Relaxed point defects in Sm3Bi5O12 (P1)

Each is one defect in a periodic cell, named by the atoms that it adds and removes. Nearby atoms may have rearranged, and its site needn't be the most stable one. Unless it was free, the lattice is the bulk crystal's, which may come from another functional.

One O vacancy (Bi20O47Sm12, charge +2), loosely relaxed in r2SCAN:
79
Lattice="6.401 8.9718 0.0405 -6.4181 4.5521 7.8888 6.4689 -4.5002 7.8926" pbc="T T T"
Sm -0.005 0.063 0.043
Bi 0.221 3.223 1.82
O 5.303 7.827 1.854
O 1.017 1.026 1.964
Sm 6.602 5.886 1.992
O 2.99 3.671 2.099
Bi 3.044 7.904 2.154
O 5.489 4.523 3.621
O 2.442 6.262 3.553
Sm 6.228 9.055 3.732
O -0.894 2.463 3.75
O 7.336 7.037 3.894
Sm 6.389 2.209 4.031
Sm 3.169 11.189 4.002
O 3.984 1.811 4.116
Bi 3.42 4.336 4.086
O 3.982 8.963 4.412
O -0.57 5.26 5.507
O 3.591 -0.79 5.569
O 0.412 8.177 5.569
O 0.842 0.695 5.693
O 9.005 5.275 5.729
Bi 6.615 5.515 5.731
Bi -0.354 3.132 5.824
Bi 6.378 -1.359 6.048
Bi 9.523 3.115 6.002
Bi 3.123 7.633 6.039
Bi 2.942 1.108 6.071
O -2.479 3.114 6.08
O 6.739 3.307 6.127
Bi -0.183 10.167 6.116
O 4.235 5.722 6.25
O -2.471 6.802 7.492
O 4.259 8.699 7.505
O 7.576 -0.427 7.568
O 7.086 6.665 7.665
Bi -0.18 6.916 7.718
Bi 9.457 6.864 7.735
Sm 0.073 0.001 7.866
Sm -3.093 9.03 7.867
Bi 6.491 2.139 8.138
O 4.395 2.646 8.068
O 1.222 11.675 8.072
O 2.513 0.032 8.157
O -0.376 2.263 8.2
O 9.332 2.271 8.158
Sm 3.361 4.649 8.181
O -0.674 8.987 8.239
O 5.381 -2.258 8.291
O 2.178 6.752 8.296
Bi 3.319 11.086 8.258
O 2.158 3.408 9.784
O 6.983 3.49 9.777
Bi -2.937 5.934 9.843
O -0.639 6.134 9.769
O 9.054 6.065 9.786
Bi 3.398 7.741 9.803
Sm 3.401 1.397 9.865
O -2.605 3.519 9.863
O 4.31 5.483 9.949
Bi 6.741 5.948 9.91
O 5.604 0.832 9.973
Bi -0.182 3.424 10.039
O 6.182 8.188 10.04
O 2.407 9.807 10.024
O 2.494 -0.013 11.525
O -0.76 1.856 11.501
O 2.236 6.951 11.509
Sm 6.443 2.237 11.737
Sm 3.006 4.65 11.694
Sm 3.184 11.207 11.843
O 4.078 2.557 11.903
Bi 0.284 -0.085 12.036
O 7.316 6.389 12.12
O 0.804 4.594 12.411
Bi 3.509 1.083 13.528
O 4.144 5.314 13.606
O 1.157 1.371 14.044
O 5.162 8.258 14.116

One O vacancy (Bi20O47Sm12, charge +1, atomic moments summing to 0.6 μB), loosely relaxed in r2SCAN:
79
Lattice="6.401 8.9718 0.0405 -6.4181 4.5521 7.8888 6.4689 -4.5002 7.8926" pbc="T T T"
Sm -0.012 0.062 0.051
Bi 0.215 3.213 1.844
O 5.294 7.826 1.872
O 1.015 1.015 1.971
O 3.011 3.681 2.096
Bi 3.039 7.908 2.167
O 5.572 4.504 3.643
O 2.439 6.28 3.565
O -0.905 2.461 3.719
Sm 6.22 9.053 3.734
O 7.332 7.036 3.895
Sm 6.414 2.211 4.025
Sm 3.173 11.216 4.033
O 4.012 1.835 4.128
Bi 3.44 4.332 4.097
O 3.973 8.98 4.416
O -0.659 5.235 5.508
O 3.576 -0.81 5.558
O 0.414 8.161 5.567
O 0.849 0.687 5.692
O 9.018 5.261 5.72
Bi 6.618 5.497 5.718
Bi -0.26 3.09 5.835
Bi 9.519 3.099 6.011
Bi 3.12 7.632 6.029
Bi 6.378 -1.354 6.054
Bi 2.949 1.133 6.066
O -2.687 3.254 6.112
O 6.748 3.295 6.13
Bi -0.173 10.16 6.121
O 4.248 5.728 6.247
O -2.474 6.77 7.535
O 4.269 8.707 7.487
O 7.59 -0.433 7.565
Bi 3.047 -2.096 7.689
O 7.094 6.662 7.676
Bi -0.181 6.906 7.72
Sm 0.083 -0.002 7.871
Sm -3.092 9.021 7.867
Bi 6.495 2.133 8.142
O 4.405 2.665 8.073
Sm 3.32 4.643 8.14
O 1.209 11.671 8.085
O 2.516 0.028 8.158
O -0.348 2.252 8.236
O 9.326 2.264 8.169
O -0.674 8.974 8.243
Bi 3.324 11.137 8.204
O 5.37 -2.253 8.298
O 2.17 6.774 8.282
O 2.147 3.409 9.773
O -2.607 3.529 9.848
O 6.989 3.477 9.782
Bi -2.927 5.948 9.847
O -0.63 6.149 9.774
O 9.043 6.082 9.79
Bi 3.395 7.753 9.79
Sm 3.406 1.415 9.862
O 4.283 5.497 9.907
Bi 6.744 5.943 9.906
Sm 0.187 10.431 9.88
O 5.608 0.814 9.96
O 6.189 8.179 10.039
O 2.395 9.808 10.021
Bi -0.172 3.427 10.059
O 2.481 0.006 11.5
O -0.762 1.858 11.508
O 2.257 6.95 11.509
Sm 6.44 2.207 11.74
Sm 3.031 4.632 11.671
O 4.127 2.58 11.833
Sm 3.18 11.198 11.825
Bi 0.291 -0.085 12.037
O 7.304 6.397 12.124
O 0.828 4.585 12.406
Bi 3.514 1.065 13.534
O 4.154 5.306 13.605
O 1.098 1.344 14.061
O 5.163 8.22 14.139

One Sm vacancy (Bi20O48Sm11, charge -3), loosely relaxed in r2SCAN:
79
Lattice="6.401 8.9718 0.0405 -6.4181 4.5521 7.8888 6.4689 -4.5002 7.8926" pbc="T T T"
Bi 0.268 3.224 1.826
O 5.324 7.908 1.849
O 1.102 1.02 1.867
Sm 6.615 5.905 1.991
O 2.866 3.641 2.145
Bi 3.121 8.006 2.294
O 5.616 4.497 3.59
Sm -0.045 0.161 3.714
O 2.341 6.221 3.7
O -0.411 2.536 3.793
O 7.397 7.077 3.881
Sm 6.427 2.26 3.994
O 4.06 1.83 4.148
Bi 3.391 4.344 4.212
O 4.349 8.47 4.47
O 3.724 -0.829 5.464
O -0.608 5.277 5.523
Bi 6.624 5.535 5.646
O 0.317 8.163 5.597
O 1.009 0.704 5.701
O 8.982 5.217 5.673
Bi -0.254 3.192 5.891
Bi 6.402 -1.347 6.014
Bi 3.194 7.611 6.013
Bi 3.087 1.113 6.083
Bi 9.465 3.072 6.067
O 6.719 3.314 6.141
O 1.864 3.703 6.171
O 4.24 5.71 6.243
O -2.763 3.722 6.604
O 7.623 -0.29 7.41
O 7.135 6.743 7.479
O 4.359 8.555 7.527
O -2.547 6.813 7.623
Bi 9.468 6.814 7.733
Bi -0.19 6.934 7.699
Sm 0.156 0.01 7.821
Sm 6.447 -4.433 7.92
Sm 3.09 4.546 7.969
Sm -3.106 9.074 7.954
Bi -3.115 2.235 8.13
O 4.396 2.704 8.086
O 1.187 11.677 8.123
O 2.585 -0.035 8.217
Bi 6.49 2.168 8.171
O 5.39 -2.258 8.255
O 9.312 2.302 8.278
O -0.708 8.997 8.267
O -0.341 2.186 8.356
O 2.079 6.755 8.353
O 8.976 5.682 9.524
Bi 3.421 7.728 9.745
O 2.078 3.402 9.785
O -2.666 3.476 9.85
O 6.937 3.491 9.821
O 4.213 5.499 9.816
Bi 6.649 5.82 9.771
Bi -2.93 5.955 9.834
O -0.608 6.163 9.767
Sm 3.418 1.435 9.895
O 5.635 0.804 9.96
O 6.276 8.202 9.958
O 2.353 9.759 10.046
Bi -0.177 3.387 10.103
O 2.282 0.386 11.54
O -0.756 1.785 11.538
Sm 3.067 4.667 11.616
O 2.307 6.982 11.553
O 4.22 2.72 11.677
Sm 6.441 2.209 11.761
Sm 3.219 11.139 11.813
O 6.703 6.247 11.906
Bi 6.701 8.763 11.976
O 0.828 4.584 12.343
Bi 3.377 1.13 13.593
O 4.104 5.296 13.662
Bi 6.241 5.669 13.919
O 1.155 1.36 14.155
O 5.055 8.232 14.24

One Sm vacancy (Bi20O48Sm11, charge -2, atomic moments summing to 0.9 μB), loosely relaxed in r2SCAN:
79
Lattice="6.401 8.9718 0.0405 -6.4181 4.5521 7.8888 6.4689 -4.5002 7.8926" pbc="T T T"
Bi 0.255 3.221 1.825
O 1.082 1.021 1.863
O 5.324 7.888 1.851
Sm 6.616 5.901 1.998
O 2.821 3.629 2.13
Bi 3.138 8.003 2.313
O 5.615 4.496 3.613
O 2.363 6.257 3.631
Sm -0.04 0.155 3.718
O -0.366 2.55 3.821
O 7.403 7.075 3.874
Sm 6.431 2.235 3.973
O 4.043 1.815 4.127
Bi 3.379 4.343 4.184
O 4.336 8.472 4.436
O 3.736 -0.859 5.517
O -0.588 5.299 5.514
Bi 6.591 5.503 5.645
O 0.312 8.159 5.626
O 1.005 0.652 5.721
O 8.969 5.214 5.691
Bi -0.241 3.214 5.898
Bi 3.196 7.621 5.999
Bi 3.084 1.098 6.084
Bi 9.467 3.075 6.069
O 6.696 3.311 6.108
O 1.883 3.706 6.157
O 4.229 5.705 6.189
O -2.737 3.748 6.622
O 7.581 -0.267 7.434
O 4.363 8.575 7.498
O 7.023 6.609 7.636
O -2.535 6.833 7.598
Bi -0.198 6.929 7.685
Sm 0.153 -0.004 7.823
Bi 9.475 6.808 7.764
Sm 6.449 -4.445 7.921
Sm 3.111 4.551 7.933
Sm -3.132 9.077 7.954
Bi -3.104 2.249 8.134
O 4.395 2.689 8.058
O 1.19 11.66 8.115
O 2.585 -0.052 8.214
Bi 6.493 2.193 8.164
O 5.331 -2.292 8.269
O 9.302 2.324 8.266
O 2.114 6.74 8.343
O -0.718 9.011 8.251
O -0.304 2.14 8.389
O 8.889 5.776 9.616
Bi 3.42 7.753 9.727
O 2.109 3.439 9.771
O 6.923 3.586 9.802
O 4.348 5.507 9.769
Bi -2.935 5.931 9.826
Bi 6.656 5.86 9.8
O -0.62 6.135 9.76
Sm 3.429 1.449 9.884
O -2.654 3.478 9.868
O 5.666 0.845 9.958
O 6.299 8.14 9.974
O 2.36 9.752 10.045
Bi -0.153 3.376 10.109
O 2.265 0.435 11.524
O -0.755 1.761 11.542
O 2.301 6.957 11.49
Sm 3.096 4.685 11.597
O 4.234 2.735 11.665
Sm 6.443 2.24 11.755
Sm 3.213 11.136 11.831
O 6.671 6.218 11.918
Bi 6.708 8.784 11.997
O 0.858 4.573 12.346
Bi 3.383 1.147 13.587
O 4.088 5.285 13.666
Bi -0.012 3.212 13.897
Bi 6.215 5.658 13.954
O 1.157 1.361 14.162
O 5.055 8.222 14.245

One Bi vacancy (Bi19O48Sm12, charge -3), relaxed in r2SCAN:
79
Lattice="6.401 8.9718 0.0405 -6.4181 4.5521 7.8888 6.4689 -4.5002 7.8926" pbc="T T T"
O 1.066 0.992 1.905
O 5.317 7.846 1.918
Sm 6.6 5.912 2.002
O 2.997 3.67 2.129
Bi 3.006 7.916 2.201
O 5.62 4.544 3.64
O 2.448 6.319 3.637
Sm -0.159 0.158 3.675
O -0.928 2.427 3.744
O 7.345 7.075 3.913
Sm 6.442 2.197 4
Sm -3.194 2.274 4.008
O 4.074 1.886 4.217
Bi 3.47 4.34 4.166
O 3.998 8.997 4.473
O 3.498 -0.888 5.594
O 9.011 5.213 5.573
O -0.497 5.279 5.644
O 0.422 8.234 5.57
O 0.919 0.758 5.69
Bi 6.675 5.515 5.676
Bi -0.141 3.105 5.976
Bi 3.126 7.619 6.012
Bi 3.057 1.132 6.111
O -2.801 3.323 6.137
O 6.828 3.283 6.088
O 1.977 3.622 6.234
O 4.282 5.748 6.209
O 4.332 8.602 7.48
Bi 3.145 -2.099 7.665
O 7.112 6.631 7.667
O -2.627 6.701 7.661
Bi -0.22 6.926 7.71
Sm 6.426 -4.394 7.913
O 7.473 -0.122 7.852
Sm 0.131 -0.014 7.878
Sm 3.205 4.522 7.949
O 4.411 2.615 8.074
O 1.138 11.624 8.065
O 2.55 -0.051 8.245
Bi 6.572 2.079 8.171
O -0.37 2.217 8.166
O 9.355 2.256 8.24
O -0.725 9.023 8.229
Bi 3.267 11.143 8.199
O 2.094 6.735 8.253
O 5.282 -2.329 8.418
Bi 6.662 -1.232 9.645
O 2.113 3.327 9.728
Bi 3.451 7.699 9.715
O -2.719 3.541 9.776
O 4.198 5.523 9.84
O 9.002 6.124 9.83
O -0.646 6.232 9.751
Sm 3.441 1.417 9.881
O 7.08 3.447 9.88
Bi -2.966 5.98 9.86
Bi 6.748 5.972 9.91
O 5.638 0.822 9.999
O 6.133 8.127 10
O 2.39 9.826 9.996
Bi -0.109 3.496 10.13
O -0.783 1.838 11.375
O 2.512 0.026 11.526
Sm 3.013 4.634 11.595
O 2.382 7.044 11.6
O 4.183 2.654 11.721
Sm 6.413 2.212 11.811
Sm 3.247 11.223 11.794
O 0.792 4.656 11.947
Bi 0.267 -0.027 12.142
O 7.292 6.446 12.155
Bi 3.388 0.983 13.581
O 4.07 5.255 13.609
Bi 3.037 7.637 13.829
Bi 6.22 5.695 14.026
O 5.123 8.267 14.046
O 1.263 0.825 14.066
Sm 3.257 4.514 15.774

One interstitial O atom (Bi20O49Sm12, charge -2), relaxed in r2SCAN:
81
Lattice="6.401 8.9718 0.0405 -6.4181 4.5521 7.8888 6.4689 -4.5002 7.8926" pbc="T T T"
Bi 0.183 3.215 1.859
O 5.306 7.841 1.909
O 1.01 1.025 1.953
Sm 6.558 5.891 2.01
O 3.037 3.709 2.097
O -1.006 2.447 3.542
O 2.408 6.317 3.595
O 5.629 4.465 3.675
Sm 6.201 9.119 3.756
O 7.323 7.076 3.898
Sm 3.163 11.252 4.027
O 3.946 1.962 4.139
Bi 3.462 4.357 4.141
Sm 6.347 2.112 4.212
O 3.972 9.056 4.505
O 3.561 -0.878 5.516
O 9.004 5.225 5.543
O 0.766 0.803 5.712
O -0.525 5.325 5.737
Bi 6.677 5.563 5.662
O 0.352 8.138 5.663
Bi 6.275 -1.145 6.02
Bi -0.076 3.097 6.001
Bi 9.467 3.112 5.958
Bi 3.229 1.159 6.117
O -2.928 3.323 6.119
Bi 3.14 7.658 6.06
Bi -0.202 10.156 6.124
O 5.528 0.955 6.238
O 6.902 3.382 6.189
O 4.287 5.801 6.217
O 1.944 3.708 6.278
O 7.618 -0.341 7.491
O -2.544 6.726 7.642
O 7.166 6.745 7.569
O 4.329 8.61 7.553
Bi 3.049 -2.097 7.694
Bi -0.197 6.876 7.685
Sm 6.431 -4.417 7.939
Sm 0.144 0.02 7.852
Sm -3.095 9.041 7.879
Bi 6.456 2.044 7.992
Sm 3.191 4.601 7.967
O -0.315 2.33 8.14
O 4.397 2.706 8.105
O 1.153 11.674 8.112
O 2.58 -0.037 8.24
O 9.33 2.241 8.228
O -0.708 9.031 8.208
Bi 3.24 11.151 8.163
O 5.398 -2.183 8.25
O 2.142 6.771 8.262
O 2.113 3.404 9.748
O -2.666 3.527 9.748
Bi -2.94 5.991 9.836
O 9.002 6.145 9.789
Bi 3.412 7.723 9.78
Sm 3.431 1.438 9.883
O 4.236 5.543 9.882
Bi 6.704 5.898 9.909
O -0.629 6.032 9.862
O 5.602 0.792 9.987
O 7.058 3.605 10.02
O 6.108 8.24 10.039
O 2.357 9.831 9.972
Bi 9.412 3.402 10.071
Bi -0.136 3.495 10.057
O 2.453 0.06 11.526
O -0.797 1.861 11.471
Sm 3.074 4.636 11.613
O 2.273 6.968 11.626
O 4.172 2.633 11.748
Sm 3.187 11.214 11.746
Sm 6.417 2.19 11.785
Bi 0.225 -0.043 12.06
O 7.251 6.316 12.059
O 0.861 4.464 12.213
Bi 3.375 1.01 13.586
O 4.16 5.284 13.595
O 1.198 1.15 14.108
O 5.133 8.288 14.09

One interstitial Sm atom (Bi20O48Sm13, charge +3), loosely relaxed in r2SCAN:
81
Lattice="6.401 8.9718 0.0405 -6.4181 4.5521 7.8888 6.4689 -4.5002 7.8926" pbc="T T T"
O 0.834 0.895 1.676
Bi 0.221 3.201 1.751
O 5.194 7.786 2.047
O 3.033 3.742 2.214
Bi 3.693 1.71 2.356
O 5.778 4.607 3.743
O 2.448 6.422 3.717
Sm 6.245 9.096 3.727
O -0.762 2.48 3.816
O 7.42 7.145 3.818
Sm -3.17 2.313 4.09
Sm 6.52 2.292 4.155
Bi 3.531 4.51 4.325
O 4.226 2.102 4.463
O 4.046 9.077 4.581
O -0.696 5.194 5.244
O 8.957 5.189 5.392
O 3.738 -0.786 5.529
O 0.392 8.16 5.52
Bi 6.703 5.585 5.629
O 0.827 0.753 5.766
Bi -0.163 3.119 5.866
Bi 6.334 -1.42 6.006
Bi 3.07 7.689 5.985
O 1.897 3.771 6.073
Bi 3.003 1.123 6.16
O 6.864 3.434 6.154
O -2.886 3.517 6.214
O 4.21 5.819 6.19
O 7.564 -0.501 7.557
O 4.287 8.526 7.622
Bi 9.398 6.814 7.85
Bi -0.181 6.883 7.79
O 4.396 2.626 7.945
Sm 12.156 4.419 7.948
Sm 3.161 4.566 7.923
O 7.035 6.539 7.878
O -2.61 6.596 7.884
Sm 6.522 8.817 7.944
Sm -3.106 8.975 7.888
Bi 6.501 2.113 8.046
Sm -4.05 4.684 7.977
O 0.885 11.867 8.034
Bi 3.539 10.748 8.141
O 2.51 -0.093 8.223
O -0.648 8.938 8.231
O 5.212 -2.185 8.307
O 9.511 2.17 8.321
O 2.022 6.685 8.34
O -0.645 1.944 8.447
O -2.74 3.469 9.548
O 7.004 3.435 9.65
Sm 3.488 1.397 9.75
O 2.041 3.288 9.702
O 5.707 0.8 9.836
O 4.216 5.473 9.812
Bi 3.451 7.624 9.754
O 9.023 6.223 9.9
O -0.603 6.416 9.918
O 2.489 9.854 9.889
Sm 0.233 10.488 9.854
Bi -0.174 3.408 10.036
Bi 6.687 5.903 9.993
Bi 9.45 3.392 10.083
O 6.032 8.086 10.13
O 2.77 0.073 11.53
O -0.724 1.975 11.547
Sm 6.536 2.236 11.638
O 4.254 2.652 11.581
Sm 3.031 4.599 11.606
Sm -3.17 2.304 11.694
O 2.409 6.947 11.692
Bi 6.684 8.838 12.146
O 7.38 6.572 12.261
O 0.813 4.555 12.351
Bi 3.666 1.177 13.191
O 4.081 5.169 13.606
Bi 2.993 7.644 13.739
O 5.098 8.245 13.684
Bi 6.225 5.622 14.004
O 0.898 1.113 14.324

One interstitial Bi atom (Bi21O48Sm12, charge +5), loosely relaxed in r2SCAN:
81
Lattice="6.401 8.9718 0.0405 -6.4181 4.5521 7.8888 6.4689 -4.5002 7.8926" pbc="T T T"
Sm 0.015 0.049 0.077
Bi 0.162 3.224 1.84
O 5.289 7.825 1.896
O 0.967 1.012 1.993
Bi 3.44 1.445 2.014
O 2.856 3.697 2.084
Bi 3.077 7.975 2.178
O 2.344 6.369 3.55
O -0.946 2.466 3.695
O 5.668 4.478 3.665
Sm 6.218 9.047 3.77
Sm 6.36 2.161 3.982
Sm 9.57 6.648 4.05
O 7.309 7.025 3.951
O 3.927 1.885 4.125
Bi 3.445 4.415 4.127
O 3.927 8.973 4.366
O -0.622 5.28 5.602
Bi 6.675 5.444 5.567
O 0.151 8.171 5.649
O 3.719 -0.812 5.718
O 0.74 0.738 5.765
Bi -0.438 3.056 5.772
O 9.133 5.324 5.873
O 4.49 5.998 5.864
Bi 6.328 -1.329 6.002
O -2.564 2.984 6.045
Bi 3.11 7.667 5.95
Bi 2.958 1.21 6.165
O 6.584 3.198 6.176
O 2.582 3.897 6.528
O -2.519 6.97 7.359
O 7.369 -0.15 7.528
O 4.106 8.856 7.481
Bi 3.138 -2.058 7.648
Bi -0.411 7.131 7.582
Sm 9.663 0.07 7.894
O 4.53 2.295 7.915
Sm 4.427 4.64 7.903
O 6.396 6.243 7.926
Sm 6.413 8.959 7.911
Bi 6.656 2.049 8.134
O 9.32 2.388 8.096
Bi 1.34 4.557 8.062
O 1.205 11.626 8.055
O 2.398 0.023 8.198
O 2.646 6.282 8.195
O -0.851 9.171 8.224
O 5.247 -2.281 8.277
Bi 3.313 11.043 8.283
O -0.376 2.167 8.355
O 2.578 3.626 9.524
Sm 3.44 1.395 9.813
O -0.702 6.026 9.763
O 8.868 6.02 9.763
Bi 3.444 7.668 9.776
O 6.805 3.8 9.892
Sm 0.195 10.438 9.879
Bi 6.734 5.941 9.995
O 5.623 0.8 10.085
O -2.561 3.559 10.067
O 4.64 5.587 10.149
O 6.177 8.06 10.089
O 2.43 9.798 10.051
Bi -0.428 3.328 10.258
O 2.199 6.867 11.352
O 2.487 -0.025 11.526
O -0.904 1.723 11.625
Sm 3.065 4.654 11.653
Sm 6.415 2.248 11.756
O 3.986 2.516 11.89
Sm 9.607 6.704 11.881
O 7.227 6.277 12.042
Bi 0.284 -0.11 12.113
O 0.801 4.494 12.307
Bi 3.451 1.075 13.479
O 4.072 5.393 13.617
Bi 3.14 7.681 13.89
Bi 6.191 5.754 14.045
O 1.107 1.359 14.053
O 5.215 8.159 14.136

One interstitial Bi atom (Bi21O48Sm12, charge +3), loosely relaxed in r2SCAN:
81
Lattice="6.401 8.9718 0.0405 -6.4181 4.5521 7.8888 6.4689 -4.5002 7.8926" pbc="T T T"
O 0.759 0.828 1.653
O 5.185 7.743 2.12
Bi 3.691 1.764 2.17
O 3.013 3.824 2.168
Bi 2.987 7.923 2.284
O 5.785 4.601 3.737
O -0.729 2.45 3.797
O 2.369 6.352 3.753
O 7.478 7.15 3.843
Sm 6.262 9.071 3.752
Sm -3.144 2.258 4.027
Sm 6.47 2.299 4.122
O 4.155 2.009 4.331
Bi 3.493 4.493 4.319
O 4.034 9.016 4.508
O -0.668 5.182 5.313
O 8.966 5.194 5.536
O 0.367 8.186 5.497
O 3.957 -0.799 5.605
Bi 6.666 5.577 5.666
O 0.897 0.699 5.762
Bi -0.148 3.092 5.848
Bi 3.068 7.695 6.013
Bi 3.064 1.138 6.136
O -2.728 3.296 6.121
O 1.967 3.721 6.067
O 6.743 3.43 6.167
O 4.222 5.836 6.188
O 4.298 8.685 7.548
O 7.54 -0.429 7.562
O -2.492 6.847 7.729
Bi -0.194 6.965 7.721
Bi 9.39 6.834 7.823
Sm 3.155 4.566 7.933
O 6.984 6.541 7.869
Sm 6.55 8.834 7.944
Sm -3.105 9.099 7.871
Bi 6.462 2.136 8.047
O 4.368 2.591 7.953
Sm 11.939 4.358 7.961
Bi -4.304 4.635 8.017
O 0.816 11.884 8.049
O 9.695 2.474 8.177
O -0.622 9.029 8.211
Bi 3.619 10.832 8.202
O 5.195 -2.198 8.263
O 2.507 -0.074 8.259
O 2.108 6.715 8.287
O -0.583 1.991 8.448
Bi 6.657 -1.264 9.594
O 2.098 3.338 9.721
O 6.948 3.431 9.681
Sm 3.44 1.404 9.804
O -2.598 3.465 9.766
O 4.29 5.454 9.825
O 9.137 6.002 9.82
Bi 3.43 7.644 9.762
O 5.665 0.763 9.855
O -0.6 6.442 9.857
Sm 0.256 10.453 9.915
Bi 6.627 5.859 9.958
O 2.513 9.836 9.959
Bi -0.205 3.449 10.072
O 6.065 8.099 10.119
O 2.725 0.018 11.541
O -0.661 1.978 11.586
Sm 3.02 4.594 11.6
O 2.337 6.927 11.563
Sm 6.493 2.226 11.665
O 4.181 2.585 11.713
Sm -3.132 2.272 11.765
Bi 6.713 8.791 12.119
O 7.395 6.551 12.212
O 0.794 4.602 12.385
Bi 3.666 1.048 13.292
O 4.095 5.219 13.578
Bi 2.96 7.603 13.725
O 5.045 8.189 13.665
Bi -0.104 3.149 13.855
Bi 6.231 5.659 13.981
O 0.805 0.965 14.429

One interstitial Bi atom (Bi21O48Sm12, charge +2, atomic moments summing to 0.8 μB), loosely relaxed in r2SCAN:
81
Lattice="6.401 8.9718 0.0405 -6.4181 4.5521 7.8888 6.4689 -4.5002 7.8926" pbc="T T T"
O 0.466 0.803 1.676
Bi 0.208 3.21 1.709
Bi 3.679 1.753 2.17
O 2.937 3.833 2.164
O 5.113 7.64 2.213
Bi 2.961 7.907 2.335
O -0.702 2.444 3.741
O 5.909 4.557 3.745
O 7.47 7.141 3.841
Sm 6.202 9.025 3.788
O 2.276 6.303 3.908
Sm 3.267 11.178 3.956
Sm 6.477 2.276 4.11
O 4.184 1.96 4.406
Bi 3.477 4.5 4.354
O 3.976 8.982 4.488
O -0.641 5.191 5.372
O 9.007 5.213 5.543
O 0.381 8.224 5.49
O 3.818 -0.836 5.645
Bi 6.689 5.554 5.636
O 0.862 0.666 5.781
Bi -0.137 3.063 5.8
O -2.46 3.108 5.975
O 2.103 3.733 6.021
Bi 3.038 7.683 6.039
Bi 6.315 -1.416 6.054
Bi 3.043 1.147 6.148
O 6.79 3.403 6.185
O 4.258 5.842 6.18
O 7.619 -0.425 7.506
O 4.269 8.75 7.533
O -2.451 6.851 7.706
Bi -0.197 6.967 7.704
Bi 9.393 6.859 7.755
Sm 3.189 4.567 7.928
O 6.958 6.57 7.896
Sm -3.069 9.107 7.885
O 4.388 2.567 7.961
Sm 11.81 4.334 8.045
Sm 6.512 8.875 7.977
O 5.21 -2.014 8.119
Bi -2.779 2.005 8.106
Bi 6.472 2.135 8.071
O 9.756 2.559 8.146
Bi -4.387 4.754 8.062
O 0.67 11.949 8.092
O -0.616 9.039 8.208
O 2.46 -0.092 8.342
O 2.154 6.692 8.267
O -0.59 2.084 8.383
O 2.136 3.354 9.707
O 6.863 3.462 9.707
O 9.484 5.725 9.699
Bi 3.417 7.734 9.736
Sm 3.451 1.394 9.824
O -2.603 3.575 9.784
O 4.363 5.448 9.825
O -0.571 6.413 9.827
O 5.675 0.764 9.894
Bi 6.542 5.842 9.931
O 2.523 9.861 9.942
Sm 0.257 10.448 9.91
Bi -0.163 3.486 10.126
O 5.969 8.11 10.155
O 2.788 -0.04 11.537
O 2.364 6.939 11.548
O -0.702 1.951 11.556
Sm 3.028 4.597 11.614
Sm 6.467 2.233 11.703
Sm -3.123 2.295 11.739
O 4.119 2.543 11.796
Bi 6.676 8.805 12.133
O 7.42 6.565 12.191
O 0.82 4.579 12.263
Bi 3.677 0.933 13.321
O 4.118 5.248 13.579
O 5.077 8.184 13.633
Bi 2.976 7.61 13.706
Bi 6.255 5.701 13.986
O 0.707 1.059 14.438

O in place of one Sm atom (Bi20O49Sm11, charge +1), loosely relaxed in r2SCAN:
80
Lattice="6.401 8.9718 0.0405 -6.4181 4.5521 7.8888 6.4689 -4.5002 7.8926" pbc="T T T"
Sm 3.206 4.448 0.1
O 5.298 7.796 1.84
O 0.928 1.057 1.859
Sm 6.604 5.892 1.99
O 2.62 3.627 2.168
Bi 3.175 7.984 2.34
O 5.513 4.509 3.582
O 2.403 6.311 3.552
Sm -0.123 0.18 3.738
Sm -0.014 6.685 3.928
O 7.367 7.111 3.911
Sm 6.407 2.26 3.988
O -0.145 2.643 4.012
Bi 3.351 4.318 4.082
O 3.999 1.878 4.155
O 4.297 8.357 4.411
O 3.591 -0.874 5.715
O -0.426 5.216 5.693
Bi 6.546 5.529 5.663
O 0.232 8.087 5.705
O 0.837 0.886 5.798
Bi -0.177 3.159 6.016
O 9.163 5.385 5.962
Bi 3.184 7.602 6.046
O 6.706 3.319 6.137
Bi 2.991 1.303 6.16
Bi 9.502 3.055 6.172
O -2.338 3.316 6.331
O 1.881 3.542 6.343
O 4.348 5.762 6.322
O 7.251 6.82 7.434
Bi 3.052 -2.016 7.458
O 7.439 -0.325 7.531
O 4.304 8.675 7.51
O -2.592 6.742 7.612
Bi -0.251 6.902 7.721
O 5.236 -2.316 7.753
Sm 0.099 0.023 7.882
O -0.3 2.386 8.023
O 4.359 2.615 8.024
Sm 12.839 4.478 7.953
Sm 3.167 4.568 8.004
O 1.275 11.686 8.086
O 2.57 0.039 8.177
Bi -3.025 2.198 8.172
Bi 6.489 2.193 8.212
O 9.283 2.272 8.298
O -0.807 8.97 8.342
O 2.099 6.686 8.384
Bi 6.396 -1.339 9.691
O 9.468 6.304 9.652
O 2.172 3.439 9.811
O 4.382 5.454 9.843
Bi -3.03 5.911 9.844
O -0.669 5.934 9.827
Bi 3.366 7.747 9.793
Sm 3.407 1.425 9.917
O -2.667 3.539 9.896
O 6.805 3.544 9.922
Bi 6.513 5.82 9.907
O 5.632 0.837 10.029
O 6.128 8.212 9.992
O 2.374 9.756 10.133
O 4.302 -2.619 10.25
Bi -0.065 3.574 10.172
O 2.214 0.425 11.539
O -0.804 1.838 11.533
O 2.308 6.951 11.571
Sm 3.107 4.679 11.672
Sm 3.203 11.186 11.789
O 4.124 2.572 11.928
O 6.448 6.172 11.961
Bi 6.596 8.845 12.002
O 0.803 4.574 12.118
Bi 3.401 0.995 13.508
O 3.989 5.313 13.753
Bi -0.011 3.133 13.88
Bi 6.168 5.638 14.023
O 1.197 1.329 14.151
O 5.131 8.066 14.241
